Relaxed point defects in GaZnPS (Pmn21)

Each is one defect in a periodic cell, named by the atoms that it adds and removes. Nearby atoms may have rearranged, and its site needn't be the most stable one. Unless it was free, the lattice is the bulk crystal's, which may come from another functional.

P in place of one Zn atom (Ga12P13S12Zn11, charge +3), loosely relaxed in r2SCAN:
48
Lattice="3.8321 -7.6756 5.4298 3.8321 -7.6756 -5.4298 7.6641 7.6756 0" pbc="T T T"
P 5.793 -6.747 -4.078
S 9.565 -2.912 -4.025
Ga 9.555 -0.934 -2.759
Ga 5.685 -8.666 -2.728
Zn 9.55 -4.86 -2.703
Ga 5.72 -0.779 -2.695
Zn 5.687 -4.951 -2.646
Zn 9.609 2.738 -2.648
P 3.839 -0.993 -1.382
P 7.653 -1.016 -1.42
P 11.462 -0.968 -1.401
P 7.679 -8.743 -1.33
S 3.828 -4.777 -1.293
S 7.631 -4.825 -1.327
S 11.464 -4.799 -1.31
S 7.679 2.897 -1.319
S 7.665 -12.248 -1.19
Zn 11.599 -10.529 -0.082
Zn 11.4 -2.843 -0.076
P 7.665 -10.509 0.015
Ga 3.8 -6.756 -0.026
Ga 11.495 -6.77 -0.043
Zn 7.685 -2.861 0.004
Zn 3.842 -2.836 0.03
Ga 3.856 0.888 -0.003
Ga 7.655 0.894 -0.029
Zn 7.648 4.841 0.01
Ga 7.68 -14.562 0.093
Ga 7.645 -6.716 0.067
S 9.391 -10.549 1.235
S 5.932 -10.541 1.257
P 9.595 -6.654 1.298
P 13.397 -6.708 1.307
P 5.702 -6.638 1.327
P 5.743 0.959 1.339
P 9.575 0.988 1.319
S 1.92 -2.887 1.391
S 5.762 -2.893 1.395
S 9.608 -2.89 1.411
Ga 5.792 -8.462 2.737
Zn 5.846 -4.78 2.725
Zn 9.598 -4.827 2.742
Ga 5.832 -0.963 2.667
Ga 9.587 -0.906 2.666
Zn 9.431 2.864 2.666
P 7.692 -0.981 4.027
P 11.506 -0.982 3.993
S 7.688 -4.825 4.141

P in place of one Zn atom (Ga12P13S12Zn11, charge +1), loosely relaxed in r2SCAN:
48
Lattice="3.8321 -7.6756 5.4298 3.8321 -7.6756 -5.4298 7.6641 7.6756 0" pbc="T T T"
P 5.755 -6.681 -4.093
S 9.625 -2.894 -4.005
S 5.927 -2.803 -3.946
Ga 9.566 -0.89 -2.759
Ga 5.707 -8.625 -2.742
Zn 9.568 -4.857 -2.694
Zn 5.764 -4.821 -2.684
Ga 5.784 -0.838 -2.696
Zn 9.558 2.841 -2.693
P 3.837 -0.964 -1.418
P 7.68 -0.986 -1.38
P 11.47 -0.96 -1.416
P 7.657 -8.818 -1.329
S 7.673 -4.861 -1.286
S 3.83 -4.76 -1.334
S 11.488 -4.772 -1.321
S 7.65 2.87 -1.296
Ga 3.818 -6.737 -0.053
Ga 7.658 -14.467 -0.01
Zn 11.597 -10.487 0.007
Ga 7.67 -6.824 0.038
Ga 11.495 -6.746 -0.042
Zn 7.671 -2.863 -0.001
Zn 3.834 -2.814 -0.009
Zn 11.399 -2.812 -0.025
Ga 3.824 0.902 -0.016
Ga 7.652 0.887 0
Zn 7.661 4.835 0.004
P 7.665 -10.678 0.083
P 5.731 -6.683 1.294
P 9.599 -6.67 1.317
P 13.403 -6.666 1.301
P 5.724 0.952 1.345
P 9.578 0.984 1.294
S 5.636 -10.496 1.406
S 1.923 -2.875 1.377
S 5.751 -2.895 1.382
S 9.563 -2.89 1.416
Ga 5.736 -8.521 2.715
Zn 5.801 -4.832 2.688
Zn 9.569 -4.829 2.746
Ga 5.781 -0.973 2.699
Ga 9.583 -0.897 2.668
Zn 9.492 2.841 2.651
S 3.794 -4.852 3.976
P 7.686 -0.973 4.028
P 11.482 -0.987 4.019
S 7.658 -4.784 4.144

P in place of one Zn atom (Ga12P13S12Zn11, charge +2, atomic moments summing to 0.7 μB), loosely relaxed in r2SCAN:
48
Lattice="3.8321 -7.6756 5.4298 3.8321 -7.6756 -5.4298 7.6641 7.6756 0" pbc="T T T"
P 5.769 -6.705 -4.093
S 9.596 -2.903 -4.013
S 5.803 -2.845 -4.011
Ga 5.679 -8.635 -2.754
Ga 9.563 -0.915 -2.756
Zn 5.734 -4.869 -2.674
Zn 9.56 -4.86 -2.699
Ga 5.757 -0.837 -2.702
Zn 9.589 2.796 -2.681
P 7.647 -8.764 -1.35
P 3.839 -0.984 -1.4
P 7.67 -0.999 -1.397
P 11.467 -0.968 -1.405
S 7.625 -12.38 -1.316
S 3.832 -4.777 -1.316
S 7.655 -4.84 -1.304
S 11.475 -4.789 -1.315
S 7.67 2.886 -1.311
Ga 7.666 -14.5 0.035
P 7.664 -10.567 0.021
Zn 11.579 -10.514 -0.014
Ga 11.49 -6.763 -0.042
Ga 3.808 -6.75 -0.037
Zn 7.677 -2.86 0.004
Zn 3.837 -2.832 0.008
Zn 11.404 -2.833 -0.048
Ga 3.836 0.896 -0.016
Ga 7.658 0.894 -0.015
Zn 7.651 4.841 0.006
Ga 7.658 -6.763 0.053
S 5.787 -10.527 1.309
P 5.716 -6.663 1.315
P 9.595 -6.673 1.314
P 13.397 -6.692 1.304
P 5.731 0.955 1.337
P 9.579 0.988 1.313
S 1.918 -2.88 1.384
S 5.753 -2.892 1.393
S 9.586 -2.893 1.415
Ga 5.769 -8.509 2.716
Zn 5.814 -4.804 2.714
Zn 9.582 -4.834 2.745
Ga 5.809 -0.964 2.685
Ga 9.581 -0.905 2.668
Zn 9.472 2.856 2.67
P 7.688 -0.987 4.035
P 11.495 -0.981 4.002
S 7.67 -4.801 4.141

P in place of one Ga atom (Ga11P13S12Zn12, charge +2), loosely relaxed in r2SCAN:
48
Lattice="3.8321 -7.6756 5.4298 3.8321 -7.6756 -5.4298 7.6641 7.6756 0" pbc="T T T"
P 5.649 -6.711 -4.183
S 5.744 -2.882 -4.04
S 9.589 -2.905 -4.03
Ga 5.766 -0.903 -2.759
Ga 5.708 -8.639 -2.735
Zn 9.552 -4.858 -2.698
Zn 5.709 -4.81 -2.712
Ga 9.608 -0.966 -2.736
Zn 9.632 2.869 -2.685
P 7.65 -8.67 -1.435
P 3.857 -1.004 -1.407
P 7.674 -0.965 -1.423
P 11.49 -0.986 -1.392
S 3.849 -4.798 -1.3
S 7.637 -4.804 -1.33
S 11.479 -4.771 -1.297
S 7.692 2.919 -1.332
S 7.675 -12.636 -1.175
Ga 11.501 -6.762 -0.08
Ga 3.832 0.905 -0.09
P 7.663 -14.455 -0.014
Zn 11.498 -10.504 0.022
Ga 3.83 -6.765 -0.027
Ga 7.687 -6.772 -0.035
Zn 3.858 -2.844 0.021
Zn 7.669 -2.831 0.011
Zn 11.475 -2.82 0.037
Ga 7.645 0.929 -0.04
Zn 7.632 -10.452 0.082
Zn 7.69 4.823 0.076
P 5.756 -6.689 1.298
P 9.62 -6.681 1.308
P 13.508 -6.701 1.268
P 5.714 0.981 1.301
P 9.576 0.988 1.304
S 5.714 -10.532 1.447
S 1.954 -2.918 1.429
S 5.751 -2.906 1.421
S 9.594 -2.863 1.439
Ga 5.798 -8.532 2.7
Zn 5.826 -4.867 2.715
Zn 9.59 -4.833 2.727
Ga 5.742 -0.919 2.667
Ga 9.531 -0.876 2.688
Zn 9.5 2.798 2.729
P 7.646 -0.991 4.026
S 7.681 -4.783 4.133
P 11.498 -0.895 4.113

P in place of one Ga atom (Ga11P13S12Zn12, charge +1, atomic moments summing to 0.6 μB), loosely relaxed in r2SCAN:
48
Lattice="3.8321 -7.6756 5.4298 3.8321 -7.6756 -5.4298 7.6641 7.6756 0" pbc="T T T"
P 5.641 -6.757 -4.154
S 5.738 -2.882 -4.033
S 9.591 -2.925 -4.028
Ga 5.763 -0.904 -2.758
Ga 5.723 -8.64 -2.717
Zn 9.562 -4.866 -2.683
Zn 5.691 -4.835 -2.727
Ga 9.61 -0.983 -2.725
Zn 9.646 2.831 -2.72
S 7.654 -12.286 -1.353
P 7.658 -8.603 -1.422
P 3.852 -0.997 -1.411
P 7.675 -0.979 -1.422
P 11.496 -1.006 -1.374
S 3.841 -4.808 -1.292
S 7.633 -4.785 -1.327
S 11.494 -4.781 -1.303
S 7.705 2.861 -1.34
Ga 11.524 -6.767 -0.068
Ga 3.806 0.903 -0.069
P 7.669 -14.562 -0.001
Zn 11.491 -10.519 0.022
Zn 7.641 -10.416 0.029
Ga 3.83 -6.781 -0.004
Ga 7.673 -6.736 -0.02
Zn 3.852 -2.836 0.016
Zn 7.679 -2.822 0.01
Ga 7.656 0.9 -0.027
Zn 11.494 -2.847 0.05
Zn 7.685 4.758 0.053
P 13.52 -6.762 1.281
P 5.748 -6.665 1.332
P 9.623 -6.677 1.306
P 5.714 0.989 1.297
P 9.577 0.994 1.331
S 5.738 -10.536 1.449
S 1.934 -2.896 1.401
S 5.766 -2.87 1.39
S 9.595 -2.876 1.44
Ga 5.772 -8.543 2.712
Zn 5.724 -4.8 2.736
Zn 9.584 -4.845 2.743
Ga 5.741 -0.905 2.669
Ga 9.551 -0.887 2.704
Zn 9.581 2.849 2.741
P 7.646 -0.996 4.029
S 7.661 -4.791 4.123
P 11.491 -1 4.121

Zn in place of one S atom (Ga12P12S11Zn13, charge +4), relaxed in r2SCAN:
48
Lattice="3.8321 -7.6756 5.4298 3.8321 -7.6756 -5.4298 7.6641 7.6756 0" pbc="T T T"
P 5.773 -6.693 -4.16
S 5.762 -2.863 -4.054
S 9.573 -2.891 -4.02
Zn 6.213 -4.803 -2.976
Ga 5.792 -0.918 -2.765
Ga 9.566 -0.921 -2.762
Zn 9.631 -4.838 -2.697
Ga 5.811 -8.406 -2.63
P 3.868 -0.957 -1.464
P 11.505 -1.037 -1.468
P 7.716 -8.678 -1.399
P 7.682 -1.049 -1.436
S 7.719 -12.459 -1.295
S 7.726 -4.804 -1.288
S 11.514 -4.803 -1.305
S 7.684 2.901 -1.292
Ga 3.866 0.927 -0.073
Ga 7.681 -14.397 -0.034
Zn 7.692 -10.521 0.003
Zn 11.509 -10.497 0.001
Ga 7.721 -6.795 -0.047
Ga 11.506 -6.777 -0.046
Zn 11.533 -2.864 -0.01
Zn 7.69 -2.849 0.006
Ga 7.578 0.743 -0.037
Zn 7.553 5.014 0.037
Ga 3.908 -7.174 0.187
Zn 9.434 2.896 0.157
Zn 3.925 -2.407 0.26
P 5.813 -6.668 1.304
P 9.619 -6.709 1.305
P 13.436 -6.738 1.279
P 9.58 0.932 1.324
P 5.742 0.992 1.314
S 5.78 -10.518 1.373
S 1.958 -2.903 1.412
S 5.806 -2.894 1.411
S 9.623 -2.874 1.378
Zn 12.989 -4.818 2.357
Zn 9.374 -4.835 2.595
Ga 5.776 -8.58 2.682
Zn 5.746 -4.836 2.74
Ga 5.771 -0.902 2.676
Ga 9.594 -1.059 2.809
Zn 9.626 2.778 2.912
P 7.657 -0.979 4.02
P 11.545 -0.92 4.008
S 7.66 -4.768 4.118

Zn in place of one S atom (Ga12P12S11Zn13, charge -2), loosely relaxed in r2SCAN:
48
Lattice="3.8321 -7.6756 5.4298 3.8321 -7.6756 -5.4298 7.6641 7.6756 0" pbc="T T T"
S 9.547 -2.894 -4.006
P 5.652 -6.546 -3.921
Ga 5.672 -8.625 -2.749
Zn 9.621 -4.859 -2.683
Ga 9.542 -0.884 -2.732
Ga 5.7 -0.825 -2.716
Zn 9.384 2.941 -2.691
Zn 5.739 -4.55 -2.376
P 7.609 -8.67 -1.398
Zn 3.563 -4.975 -1.402
P 11.433 -1.069 -1.406
P 7.629 -0.983 -1.38
S 7.628 -12.455 -1.277
S 11.525 -4.831 -1.321
P 3.826 -0.969 -1.305
S 7.466 2.886 -1.278
S 7.81 -4.795 -1.22
Zn 4.646 -3.004 -0.597
Zn 11.46 -10.5 0.044
Ga 3.856 -6.803 -0.04
Ga 7.608 -6.798 0.02
Ga 11.449 -6.799 -0.043
Zn 11.427 -2.868 -0.012
Ga 7.651 0.91 0.002
Ga 7.611 -14.396 0.075
Zn 7.613 -10.5 0.051
Zn 7.731 -2.819 0.075
Ga 3.723 0.919 0.115
Zn 7.686 4.835 0.063
P 9.543 -6.658 1.31
P 13.298 -6.662 1.328
S 1.971 -2.881 1.349
P 9.579 0.931 1.334
P 5.723 0.964 1.347
S 5.643 -10.493 1.359
S 9.561 -10.469 1.398
P 5.721 -6.78 1.387
S 5.807 -2.924 1.459
S 9.598 -2.881 1.483
Zn 5.684 -4.905 2.743
Ga 5.7 -0.933 2.708
Zn 9.579 2.859 2.655
Ga 5.749 -8.63 2.773
Zn 9.423 -4.856 2.781
Ga 9.548 -0.877 2.757
P 7.609 -1.013 4.041
P 11.472 -0.952 4.108
S 7.548 -4.81 4.202

Zn in place of one S atom (Ga12P12S11Zn13, charge -4), relaxed in r2SCAN:
48
Lattice="3.8321 -7.6756 5.4298 3.8321 -7.6756 -5.4298 7.6641 7.6756 0" pbc="T T T"
P 5.96 -6.754 -4.322
S 9.591 -2.851 -3.993
Zn 5.782 -4.896 -2.878
Ga 5.701 -8.428 -2.722
Zn 9.565 -4.891 -2.745
Ga 9.572 -0.833 -2.717
Zn 9.544 2.807 -2.669
Ga 5.569 -0.907 -2.525
Zn 3.886 -4.374 -1.642
P 7.64 -8.614 -1.379
P 3.822 -2.042 -1.426
P 7.645 -0.952 -1.372
P 11.464 -0.691 -1.356
S 7.671 -12.486 -1.3
S 7.744 -4.806 -1.287
S 11.445 -4.712 -1.283
S 7.554 2.863 -1.302
Ga 3.99 0.547 -0.563
Ga 3.851 -6.202 -0.114
Zn 11.454 -2.627 -0.093
Ga 7.717 -14.468 0.03
Zn 7.687 -10.504 0.035
Zn 11.538 -10.353 -0.031
Ga 11.436 -6.723 -0.017
Zn 7.648 -2.835 0.003
Zn 7.661 4.824 0.01
Ga 7.636 -6.748 0.056
Ga 7.652 0.917 0.059
Zn 3.835 -3.368 0.523
S 5.643 -10.597 1.237
S 9.68 -10.479 1.288
P 13.364 -6.692 1.259
P 5.667 0.943 1.26
P 9.62 1.037 1.316
P 5.735 -6.777 1.413
P 9.56 -6.73 1.38
S 9.586 -2.835 1.382
S 1.806 -2.853 1.574
S 5.857 -2.883 1.572
Ga 5.878 -8.763 2.744
Zn 9.486 -4.824 2.731
Ga 5.75 -0.841 2.726
Ga 9.622 -0.846 2.664
Zn 5.858 -4.923 2.822
Zn 9.515 2.81 2.806
P 11.525 -0.993 4.025
P 7.701 -0.864 3.987
S 7.702 -4.609 4.161

Zn in place of one S atom (Ga12P12S11Zn13, charge +1, atomic moments summing to 0.5 μB), relaxed in r2SCAN:
48
Lattice="3.8321 -7.6756 5.4298 3.8321 -7.6756 -5.4298 7.6641 7.6756 0" pbc="T T T"
P 5.739 -6.686 -4.11
S 9.608 -2.907 -4.015
Zn 5.974 -4.737 -2.871
Zn 9.289 2.842 -2.872
Ga 5.747 -8.576 -2.718
Zn 9.604 -4.858 -2.686
Ga 5.769 -0.887 -2.743
Ga 9.58 -0.948 -2.717
P 7.664 -8.66 -1.403
Zn 3.921 -4.84 -1.428
P 3.826 -0.977 -1.433
P 7.663 -0.989 -1.393
P 11.496 -1.025 -1.4
S 7.671 -12.466 -1.298
S 7.685 -4.786 -1.293
S 11.511 -4.8 -1.29
S 7.645 2.892 -1.283
Ga 7.664 -14.426 -0.03
Zn 7.681 -10.512 0.001
Zn 11.558 -10.497 -0.004
Ga 3.766 -6.837 0.021
Ga 7.653 -6.777 -0.022
Ga 11.48 -6.775 -0.025
Zn 11.489 -2.852 0.029
Zn 7.678 -2.828 0.027
Ga 3.835 0.916 -0.018
Ga 7.665 0.888 -0.01
Zn 7.683 4.865 0.03
Zn 3.857 -2.646 0.13
S 9.627 -10.486 1.339
P 5.733 -6.693 1.303
P 9.574 -6.678 1.314
P 13.423 -6.73 1.326
P 5.749 0.978 1.314
S 5.769 -10.547 1.409
S 1.94 -2.9 1.413
S 5.759 -2.899 1.412
S 9.589 -2.896 1.422
P 9.551 0.957 1.356
Ga 5.719 -8.57 2.697
Zn 5.737 -4.866 2.739
Zn 9.535 -4.846 2.741
Ga 5.75 -0.899 2.704
Ga 9.572 -0.924 2.708
Zn 9.586 2.814 2.75
P 7.666 -0.988 4.032
P 11.488 -0.975 4.041
S 7.649 -4.791 4.134

Zn in place of one S atom (Ga12P12S11Zn13, charge +3, atomic moments summing to 0.5 μB), relaxed in r2SCAN:
48
Lattice="3.8321 -7.6756 5.4298 3.8321 -7.6756 -5.4298 7.6641 7.6756 0" pbc="T T T"
P 5.755 -6.713 -4.15
S 5.762 -2.866 -4.046
S 9.566 -2.891 -4.009
Zn 6.189 -4.82 -2.964
Zn 9.287 2.854 -2.954
Ga 5.782 -0.912 -2.753
Ga 5.787 -8.504 -2.683
Zn 9.607 -4.846 -2.688
Ga 9.563 -0.923 -2.743
P 3.847 -0.982 -1.457
P 7.689 -8.671 -1.397
P 7.67 -1.009 -1.407
P 11.498 -1.008 -1.44
S 7.686 -12.466 -1.294
S 7.702 -4.791 -1.272
S 11.495 -4.789 -1.294
S 7.697 2.902 -1.247
Zn 9.968 2.868 -0.224
Ga 3.846 0.908 -0.06
Ga 7.663 -14.415 -0.033
Zn 7.684 -10.521 0.003
Zn 11.514 -10.498 0.001
Ga 7.687 -6.787 -0.028
Ga 11.491 -6.765 -0.034
Zn 7.672 -2.826 0.023
Zn 11.504 -2.846 0.015
Ga 7.602 0.821 -0.009
Ga 3.863 -6.984 0.095
Zn 7.592 4.938 0.054
Zn 3.886 -2.552 0.188
P 5.774 -6.665 1.311
P 9.598 -6.701 1.314
P 13.422 -6.728 1.299
P 5.725 0.987 1.318
S 5.771 -10.529 1.385
S 1.913 -2.939 1.415
S 5.773 -2.895 1.417
S 9.601 -2.883 1.403
P 9.542 0.969 1.352
Ga 5.745 -8.578 2.683
Zn 9.462 -4.841 2.667
Ga 5.754 -0.902 2.686
Zn 5.74 -4.838 2.753
Ga 9.595 -1.002 2.763
Zn 9.586 2.803 2.846
P 7.657 -0.971 4.02
P 11.521 -0.954 4.027
S 7.662 -4.779 4.124

Zn in place of one S atom (Ga12P12S11Zn13, charge -1, atomic moments summing to 0.6 μB), loosely relaxed in r2SCAN:
48
Lattice="3.8321 -7.6756 5.4298 3.8321 -7.6756 -5.4298 7.6641 7.6756 0" pbc="T T T"
S 9.559 -2.91 -4.012
P 5.658 -6.543 -3.929
Ga 5.682 -8.611 -2.738
Zn 9.617 -4.859 -2.675
Ga 9.546 -0.934 -2.721
Ga 5.705 -0.806 -2.727
Zn 9.322 2.821 -2.714
Zn 5.772 -4.516 -2.455
P 7.61 -8.668 -1.39
Zn 3.635 -4.994 -1.408
P 11.442 -1.1 -1.386
P 7.627 -0.982 -1.378
S 7.63 -12.455 -1.28
S 11.52 -4.83 -1.297
P 3.806 -0.935 -1.345
S 7.782 -4.775 -1.236
S 7.513 2.887 -1.248
Zn 4.631 -2.962 -0.598
Zn 7.626 -10.505 0.044
Zn 11.482 -10.503 0.033
Ga 3.726 -6.865 -0.023
Ga 7.596 -6.779 -0.002
Ga 11.437 -6.797 -0.032
Zn 11.467 -2.898 0.041
Ga 7.627 0.893 0.023
Ga 7.632 -14.392 0.059
Zn 7.734 -2.815 0.082
Ga 3.724 0.937 0.1
Zn 7.701 4.859 0.082
P 5.675 -6.743 1.326
P 13.326 -6.714 1.327
P 9.53 -6.634 1.307
S 5.699 -10.556 1.431
S 9.578 -10.444 1.38
S 1.977 -2.865 1.364
S 5.797 -2.912 1.441
P 9.532 0.939 1.379
P 5.704 0.968 1.35
S 9.603 -2.873 1.488
Ga 5.724 -8.599 2.737
Zn 5.681 -4.896 2.734
Ga 5.698 -0.927 2.71
Zn 9.57 2.887 2.677
Zn 9.459 -4.84 2.785
Ga 9.547 -0.89 2.777
P 7.608 -1.01 4.048
P 11.479 -0.947 4.102
S 7.565 -4.8 4.175

Zn in place of one S atom (Ga12P12S11Zn13, charge -3, atomic moments summing to 0.5 μB), loosely relaxed in r2SCAN:
48
Lattice="3.8321 -7.6756 5.4298 3.8321 -7.6756 -5.4298 7.6641 7.6756 0" pbc="T T T"
P 5.694 -6.56 -3.969
S 9.56 -2.889 -4.011
S 5.736 -2.836 -4.016
Ga 5.664 -8.588 -2.737
Zn 9.596 -4.858 -2.689
Ga 5.723 -0.865 -2.73
Ga 9.553 -0.866 -2.731
Zn 9.421 2.915 -2.724
Zn 5.607 -4.627 -2.328
P 7.619 -8.657 -1.393
P 11.428 -1.064 -1.393
P 7.641 -0.978 -1.379
S 7.636 -12.447 -1.283
Zn 3.505 -4.902 -1.329
S 11.523 -4.838 -1.335
P 3.865 -0.972 -1.34
S 7.464 2.889 -1.294
S 7.782 -4.781 -1.23
Zn 4.376 -3.012 -0.358
Ga 3.865 -6.765 -0.079
Ga 11.465 -6.809 -0.054
Ga 7.619 -6.78 0.017
Zn 11.43 -2.878 -0.024
Ga 7.67 0.924 0
Zn 7.709 4.831 0.05
Ga 7.643 -14.406 0.065
Zn 7.637 -10.49 0.054
Zn 11.447 -10.515 0.055
Zn 7.717 -2.817 0.067
Ga 3.736 0.88 0.067
S 5.651 -10.495 1.344
P 9.561 -6.678 1.304
P 13.316 -6.666 1.301
P 9.594 0.93 1.336
P 5.731 0.966 1.328
P 5.727 -6.776 1.373
S 1.981 -2.843 1.373
S 5.836 -2.892 1.493
S 9.599 -2.89 1.473
Zn 9.594 2.867 2.64
Zn 5.692 -4.9 2.732
Ga 5.715 -0.911 2.717
Ga 5.775 -8.626 2.763
Zn 9.427 -4.869 2.77
Ga 9.546 -0.881 2.755
P 7.613 -1.026 4.052
P 11.488 -0.958 4.09
S 7.556 -4.806 4.187

Zn in place of one P atom (Ga12P11S12Zn13, charge +1), relaxed in r2SCAN:
48
Lattice="3.8321 -7.6756 5.4298 3.8321 -7.6756 -5.4298 7.6641 7.6756 0" pbc="T T T"
P 5.65 -6.642 -3.976
S 9.614 -2.877 -4.043
Ga 5.674 -0.969 -3.028
Ga 9.504 -0.899 -2.758
Ga 5.681 -8.563 -2.663
Zn 9.6 -4.788 -2.685
Zn 5.727 -4.744 -2.652
Zn 9.574 2.844 -2.689
P 7.668 -8.649 -1.421
Zn 3.912 -0.957 -1.387
P 7.532 -0.979 -1.448
P 11.412 -0.939 -1.365
S 11.504 -4.765 -1.3
S 7.673 -4.731 -1.336
S 3.821 -4.591 -1.264
S 7.659 2.886 -1.32
Zn 11.59 -10.612 -0.066
Zn 7.693 -10.536 -0.068
Ga 11.543 -6.761 -0.055
Ga 7.695 -6.72 -0.11
Ga 7.619 0.9 -0.057
Ga 7.684 -14.437 -0.029
Ga 3.794 -6.688 -0.043
Zn 7.68 -2.793 0.003
Zn 11.458 -2.814 0.012
Zn 7.671 4.842 -0.018
Ga 3.774 0.777 0.299
Zn 3.803 -2.869 0.368
P 9.607 -6.661 1.21
P 5.78 -6.634 1.237
S 5.773 -10.594 1.334
S 9.642 -10.639 1.251
P 13.432 -6.675 1.308
P 9.555 0.989 1.29
S 9.577 -2.909 1.423
P 5.799 0.998 1.398
S 1.832 -2.868 1.496
S 5.809 -2.878 1.477
Ga 5.693 -8.596 2.429
Zn 9.564 -4.903 2.734
Ga 9.632 -0.91 2.651
Zn 9.548 2.803 2.746
Zn 5.806 -4.882 2.78
Ga 5.815 -0.892 2.75
P 7.756 -1.014 4.039
P 11.609 -0.978 3.993
S 3.842 -4.825 4.073
S 7.691 -4.999 4.169

Zn in place of one P atom (Ga12P11S12Zn13, charge +3), relaxed in r2SCAN:
48
Lattice="3.8321 -7.6756 5.4298 3.8321 -7.6756 -5.4298 7.6641 7.6756 0" pbc="T T T"
P 5.687 -6.69 -4.11
S 5.749 -2.906 -4.038
S 9.589 -2.905 -4.03
Ga 6.093 -0.913 -2.988
Ga 9.601 -0.922 -2.771
Ga 5.746 -8.582 -2.722
Zn 5.788 -4.826 -2.672
Zn 9.59 -4.827 -2.684
Zn 9.559 2.819 -2.693
P 7.662 -8.67 -1.421
P 7.694 -1.005 -1.361
P 11.493 -0.994 -1.404
Zn 3.8 -0.914 -1.352
S 7.656 -12.452 -1.317
S 3.856 -4.783 -1.333
S 7.681 -4.812 -1.311
S 11.491 -4.777 -1.315
S 7.671 2.893 -1.317
Ga 7.619 -14.409 -0.059
Ga 7.667 -6.792 -0.067
Ga 11.52 -6.743 -0.052
Ga 7.696 0.939 -0.065
Zn 7.662 -10.5 -0.013
Zn 11.538 -10.47 0.002
Ga 3.805 -6.792 -0.038
Zn 7.699 -2.887 0.011
Zn 11.473 -2.842 0.004
Zn 7.64 4.825 -0.001
Zn 3.83 -3.229 0.323
Ga 3.831 1.27 0.253
P 5.769 -6.657 1.293
P 9.567 -6.654 1.289
P 13.405 -6.688 1.315
P 5.812 0.969 1.312
P 9.58 1 1.308
S 5.77 -10.578 1.403
S 1.881 -2.871 1.408
S 5.783 -2.876 1.407
S 9.587 -2.899 1.41
Ga 5.452 -8.596 2.465
Ga 9.546 -0.91 2.644
Zn 9.611 -4.832 2.739
Ga 5.744 -0.906 2.71
Zn 9.561 2.824 2.747
Zn 5.721 -4.846 2.761
P 7.667 -0.967 4.018
P 11.465 -0.983 4.036
S 7.667 -4.773 4.11

Zn in place of one P atom (Ga12P11S12Zn13, charge -1), loosely relaxed in r2SCAN:
48
Lattice="3.8321 -7.6756 5.4298 3.8321 -7.6756 -5.4298 7.6641 7.6756 0" pbc="T T T"
S 5.834 -2.968 -4.153
P 5.672 -6.701 -4.046
S 9.606 -2.915 -4.05
Ga 5.814 -1.002 -2.802
Ga 9.615 -0.906 -2.777
Ga 5.702 -8.577 -2.67
Zn 9.568 -4.858 -2.719
Zn 5.702 -4.793 -2.696
Zn 9.576 2.885 -2.738
Zn 3.819 -1.056 -1.659
P 7.733 -1.006 -1.454
P 7.665 -8.678 -1.412
P 11.462 -0.939 -1.378
S 7.657 -4.805 -1.332
S 11.486 -4.812 -1.346
S 3.801 -4.501 -1.301
S 7.663 2.871 -1.333
Ga 7.662 -14.487 -0.072
Zn 11.554 -10.707 -0.083
Ga 3.8 -6.632 -0.083
Ga 7.658 0.876 -0.072
Zn 7.677 -10.534 0.002
Ga 7.67 -6.786 -0.029
Ga 11.52 -6.792 -0.049
Zn 7.677 -2.837 -0.025
Zn 11.423 -2.842 -0.024
Zn 7.655 4.851 -0.044
Ga 3.806 0.481 0.24
Zn 3.855 -2.567 0.291
P 5.7 -6.675 1.221
S 5.679 -10.604 1.274
P 9.625 -6.746 1.255
P 13.437 -6.68 1.298
P 9.559 0.999 1.283
S 9.557 -2.94 1.41
P 5.8 0.934 1.358
S 1.858 -2.869 1.455
S 5.828 -2.909 1.474
Ga 5.677 -8.603 2.588
Ga 9.537 -0.922 2.642
Zn 5.811 -4.934 2.748
Zn 9.561 -4.942 2.714
Zn 9.576 2.818 2.734
Ga 5.802 -0.928 2.755
P 11.435 -0.998 3.945
S 7.695 -5.103 4.15
S 3.856 -4.817 4.092
P 7.698 -1.061 4.055

Zn in place of one P atom (Ga12P11S12Zn13, charge -3), loosely relaxed in r2SCAN:
48
Lattice="3.8321 -7.6756 5.4298 3.8321 -7.6756 -5.4298 7.6641 7.6756 0" pbc="T T T"
P 5.745 -6.685 -4.094
S 5.798 -2.961 -4.105
S 9.595 -2.896 -4.046
Ga 5.763 -8.583 -2.751
Zn 9.565 -4.861 -2.716
Zn 5.67 -4.848 -2.693
Ga 5.66 -0.966 -2.684
Ga 9.598 -0.914 -2.746
Zn 9.583 2.819 -2.739
P 7.678 -8.687 -1.414
Zn 3.799 -1.092 -1.398
P 7.7 -0.99 -1.436
P 11.508 -1.003 -1.434
S 3.776 -4.811 -1.306
S 7.647 -4.801 -1.312
S 11.491 -4.795 -1.347
S 7.664 2.87 -1.332
Ga 3.825 -6.772 -0.085
Ga 3.825 0.795 -0.124
Ga 7.693 -14.499 -0.041
Zn 7.683 -10.548 0.009
Zn 11.509 -10.496 -0.025
Ga 7.653 -6.793 -0.008
Ga 11.477 -6.75 -0.045
Zn 7.648 -2.818 0.001
Zn 11.479 -2.848 -0.034
Ga 7.648 0.876 -0.026
Zn 7.697 4.852 -0.014
Zn 3.835 -2.788 0.091
S 5.701 -10.652 1.292
P 5.701 -6.726 1.27
P 9.603 -6.737 1.283
P 13.422 -6.721 1.28
P 5.746 0.984 1.316
P 9.584 0.959 1.293
S 9.593 -2.905 1.383
S 1.871 -2.933 1.487
S 5.809 -2.946 1.476
Ga 5.815 -8.648 2.684
Zn 5.837 -4.922 2.743
Zn 9.559 -4.893 2.697
Ga 5.752 -0.915 2.664
Ga 9.544 -0.92 2.688
Zn 9.584 2.791 2.736
P 7.638 -0.96 4.016
P 11.46 -1.006 3.96
S 3.867 -4.834 4.094
S 7.726 -4.737 4.126
